Relaxed structures: Pnnm CaCl2(010) on Fm-3m PbS(100)

2 cells of CaCl2(010) on 3 of PbS(100), with [001] along [011]; the film is strained by +1.6% and +1.5% in the plane and −2.0% along its normal. The learned potential PET-MAD placed the film on the substrate, for up to three pairs of terminations. DFT then relaxed up to 6 Å on each side of the interface, with the rest of the substrate held and the rest of the film rigid, and the same atoms of each slab alone.

The interface (12 Ca, 24 Cl, 24 Pb and 24 S atoms), relaxed in r2SCAN+rVV10:
84
Lattice="4.2033 0 0 0 12.6099 0 0 0 56" pbc="T T F"
Pb 2.106 2.104 7.522
Pb 2.106 6.307 7.522
Pb 2.106 10.511 7.522
S 0.006 0.008 7.568
S 0.006 4.211 7.568
S 0.006 8.414 7.568
S 2.107 2.099 10.299
Pb 0.003 4.201 10.343
S 2.107 6.302 10.299
Pb 0.003 8.404 10.343
S 2.107 10.505 10.299
Pb 0.003 12.607 10.343
S 0 0 13.452
Pb 2.102 2.102 13.452
S 0 4.203 13.452
Pb 2.102 6.305 13.452
S 0 8.407 13.452
Pb 2.102 10.508 13.452
Pb 0 0 16.424
S 2.102 2.102 16.424
Pb 0 4.203 16.424
S 2.102 6.305 16.424
Pb 0 8.407 16.424
S 2.102 10.508 16.424
S 0 0 19.396
Pb 2.102 2.102 19.396
S 0 4.203 19.396
Pb 2.102 6.305 19.396
S 0 8.407 19.396
Pb 2.102 10.508 19.396
Pb 0 0 22.368
S 2.102 2.102 22.368
Pb 0 4.203 22.368
S 2.102 6.305 22.368
Pb 0 8.407 22.368
S 2.102 10.508 22.368
S 4.202 4.231 25.241
Pb 2.099 6.318 25.3
Pb 2.099 2.102 25.359
S 4.202 8.379 25.384
Pb 2.099 10.498 25.49
S 4.201 12.584 25.495
S 2.098 2.101 28.123
Pb 4.2 4.248 28.156
Pb 4.2 0.173 28.297
Pb 4.2 8.389 28.391
S 2.098 10.522 28.404
S 2.098 6.203 28.767
Cl 4.201 3.34 30.828
Cl 4.199 9.189 31.112
Ca 2.097 10.872 31.421
Ca 2.099 4.941 31.505
Cl 4.199 12.591 32.103
Cl 4.201 6.242 32.629
Cl 2.099 3.189 33.646
Cl 2.099 9.662 33.834
Ca 4.2 1.715 34.542
Ca 4.2 8.074 34.631
Cl 2.099 0.313 35.644
Cl 2.099 6.618 35.644
Cl 4.2 3.463 36.707
Cl 4.2 9.768 36.707
Ca 2.098 4.891 37.76
Ca 2.098 11.196 37.76
Cl 4.199 0.015 38.813
Cl 4.199 6.32 38.813
Cl 2.097 3.169 39.88
Cl 2.097 9.474 39.88
Ca 4.2 1.74 40.932
Ca 4.2 8.045 40.932
Cl 2.099 0.313 41.986
Cl 2.099 6.618 41.986
Cl 4.2 3.463 43.049
Cl 4.2 9.768 43.049
Ca 2.097 4.889 44.094
Ca 2.097 11.194 44.094
Cl 4.199 0.061 45.08
Cl 4.199 6.366 45.08
Cl 2.1 3.276 46.288
Cl 2.1 9.581 46.288
Ca 4.201 1.685 47.235
Ca 4.201 7.99 47.235
Cl 2.1 0.616 48.48
Cl 2.1 6.921 48.48

The strained slab of Pnnm CaCl2(010) alone (12 Ca and 24 Cl atoms), relaxed in r2SCAN+rVV10:
36
Lattice="4.2033 0 0 0 12.6099 0 0 0 32" pbc="T T F"
Cl 0 3.779 6.872
Cl 4.202 10.082 6.878
Ca 2.101 4.851 8.11
Ca 2.1 11.159 8.111
Cl 4.202 0.149 9.046
Cl 4.203 6.446 9.047
Cl 2.099 3.233 10.266
Cl 2.099 9.539 10.267
Ca 4.2 1.75 11.245
Ca 4.2 8.055 11.245
Cl 2.1 0.326 12.292
Cl 2.1 6.631 12.292
Cl 4.202 3.477 13.355
Cl 4.202 9.782 13.355
Ca 2.099 4.904 14.408
Ca 2.099 11.209 14.408
Cl 4.2 0.029 15.461
Cl 4.2 6.334 15.461
Cl 2.099 3.183 16.528
Cl 2.099 9.488 16.528
Ca 4.201 1.754 17.581
Ca 4.201 8.059 17.581
Cl 2.1 0.326 18.634
Cl 2.1 6.631 18.634
Cl 4.202 3.477 19.697
Cl 4.202 9.782 19.697
Ca 2.098 4.903 20.742
Ca 2.098 11.207 20.742
Cl 4.201 0.074 21.728
Cl 4.201 6.38 21.728
Cl 2.102 3.289 22.936
Cl 2.102 9.594 22.936
Ca 4.202 1.699 23.883
Ca 4.202 8.004 23.883
Cl 2.101 0.63 25.128
Cl 2.101 6.935 25.128
